Relaxed structures: Ag2HgPbTe4

In Ag2HgPbTe4, every Hg atom was replaced by Mn, Cu, Zn or Cd. Each began in the structure of Ag2HgPbTe4, and the atoms and the lattice relaxed within its symmetry.

Ag2HgPbTe4 (I-42m), relaxed in SG4 (VASP):
{"group": "I-42m", "cell": {"a": 6.499, "c": 12.73}, "sites": [["Ag", "4d", 0, 0.5, 0.25], ["Hg", "2a", 0, 0, 0], ["Pb", "2b", 0, 0, 0.5], ["Te", "8i", 0.2437, 0.2437, 0.1355]]}

Ag2HgPbTe4 (I-42m), relaxed in HSEsol (our DFT code):
{"group": "I-42m", "cell": {"a": 6.444, "c": 12.854}, "sites": [["Ag", "4d", 0, 0.5, 0.25], ["Hg", "2a", 0, 0, 0], ["Pb", "2b", 0, 0, 0.5], ["Te", "8i", 0.2474, 0.2474, 0.1318]]}

Ag2HgPbTe4 (I-42m), relaxed in HSE06 (our DFT code):
{"group": "I-42m", "cell": {"a": 6.531, "c": 13.067}, "sites": [["Ag", "4d", 0, 0.5, 0.25], ["Hg", "2a", 0, 0, 0], ["Pb", "2b", 0, 0, 0.5], ["Te", "8i", 0.2483, 0.2483, 0.1307]]}

Ag2HgPbTe4 (I-42m), relaxed in LDA (CP2K):
{"group": "I-42m", "cell": {"a": 6.439, "c": 12.701}, "sites": [["Ag", "4d", 0, 0.5, 0.25], ["Hg", "2a", 0, 0, 0], ["Pb", "2b", 0, 0, 0.5], ["Te", "8i", 0.2461, 0.2461, 0.1339]]}

Ag2MnPbTe4 (I-42m), spin-polarized, relaxed in PBEsol (our DFT code):
{"group": "I-42m", "cell": {"a": 6.359, "c": 12.618}, "sites": [["Ag", "4d", 0, 0.5, 0.25], ["Mn", "2a", 0, 0, 0], ["Pb", "2b", 0, 0, 0.5], ["Te", "8i", 0.2202, 0.2202, 0.1297]]}

Ag2MnPbTe4 (I-42m), spin-polarized, relaxed in HSE06 (our DFT code):
{"group": "I-42m", "cell": {"a": 6.456, "c": 13.099}, "sites": [["Ag", "4d", 0, 0.5, 0.25], ["Mn", "2a", 0, 0, 0], ["Pb", "2b", 0, 0, 0.5], ["Te", "8i", 0.2432, 0.2432, 0.1278]]}

Ag2CuPbTe4 (I-42m), relaxed in PBEsol (our DFT code):
{"group": "I-42m", "cell": {"a": 6.212, "c": 12.712}, "sites": [["Ag", "4d", 0, 0.5, 0.25], ["Cu", "2a", 0, 0, 0], ["Pb", "2b", 0, 0, 0.5], ["Te", "8i", 0.2222, 0.2222, 0.1264]]}

Ag2CuPbTe4 (I-42m), relaxed in HSE06 (our DFT code):
{"group": "I-42m", "cell": {"a": 6.24, "c": 13.041}, "sites": [["Ag", "4d", 0, 0.5, 0.25], ["Cu", "2a", 0, 0, 0], ["Pb", "2b", 0, 0, 0.5], ["Te", "8i", 0.2286, 0.2286, 0.1235]]}

Ag2ZnPbTe4 (I-42m), relaxed in PBEsol (our DFT code):
{"group": "I-42m", "cell": {"a": 6.346, "c": 12.692}, "sites": [["Ag", "4d", 0, 0.5, 0.25], ["Pb", "2b", 0, 0, 0.5], ["Te", "8i", 0.2294, 0.2294, 0.1299], ["Zn", "2a", 0, 0, 0]]}

Ag2ZnPbTe4 (I-42m), relaxed in HSE06 (our DFT code):
{"group": "I-42m", "cell": {"a": 6.36, "c": 13.116}, "sites": [["Ag", "4d", 0, 0.5, 0.25], ["Pb", "2b", 0, 0, 0.5], ["Te", "8i", 0.236, 0.236, 0.1256], ["Zn", "2a", 0, 0, 0]]}

Ag2CdPbTe4 (I-42m), relaxed in SG4 (VASP):
{"group": "I-42m", "cell": {"a": 6.488, "c": 12.761}, "sites": [["Ag", "4d", 0, 0.5, 0.25], ["Cd", "2a", 0, 0, 0], ["Pb", "2b", 0, 0, 0.5], ["Te", "8i", 0.2439, 0.2439, 0.1351]]}

Ag2CdPbTe4 (I-42m), relaxed in HSEsol (our DFT code):
{"group": "I-42m", "cell": {"a": 6.441, "c": 12.885}, "sites": [["Ag", "4d", 0, 0.5, 0.25], ["Cd", "2a", 0, 0, 0], ["Pb", "2b", 0, 0, 0.5], ["Te", "8i", 0.248, 0.248, 0.1315]]}

Ag2CdPbTe4 (I-42m), relaxed in LDA (CP2K):
{"group": "I-42m", "cell": {"a": 6.424, "c": 12.742}, "sites": [["Ag", "4d", 0, 0.5, 0.25], ["Cd", "2a", 0, 0, 0], ["Pb", "2b", 0, 0, 0.5], ["Te", "8i", 0.2461, 0.2461, 0.1335]]}

Ag2MnPbTe4 (I-42m), held on the lattice of Ag2HgPbTe4, spin-polarized, relaxed in r2SCAN (our DFT code):
{"group": "I-42m", "cell": {"a": 6.554, "c": 12.976}, "sites": [["Ag", "4d", 0, 0.5, 0.25], ["Mn", "2a", 0, 0, 0], ["Pb", "2b", 0, 0, 0.5], ["Te", "8i", 0.2316, 0.2316, 0.1294]]}

Ag2MnPbTe4 (I-42m), held on the lattice of Ag2HgPbTe4, spin-polarized, relaxed in PBEsol (our DFT code):
{"group": "I-42m", "cell": {"a": 6.496, "c": 12.76}, "sites": [["Ag", "4d", 0, 0.5, 0.25], ["Mn", "2a", 0, 0, 0], ["Pb", "2b", 0, 0, 0.5], ["Te", "8i", 0.2206, 0.2206, 0.1297]]}

Ag2MnPbTe4 (I-42m), held on the lattice of Ag2HgPbTe4, spin-polarized, relaxed in HSE06 (our DFT code):
{"group": "I-42m", "cell": {"a": 6.529, "c": 13.073}, "sites": [["Ag", "4d", 0, 0.5, 0.25], ["Mn", "2a", 0, 0, 0], ["Pb", "2b", 0, 0, 0.5], ["Te", "8i", 0.2439, 0.2439, 0.1278]]}
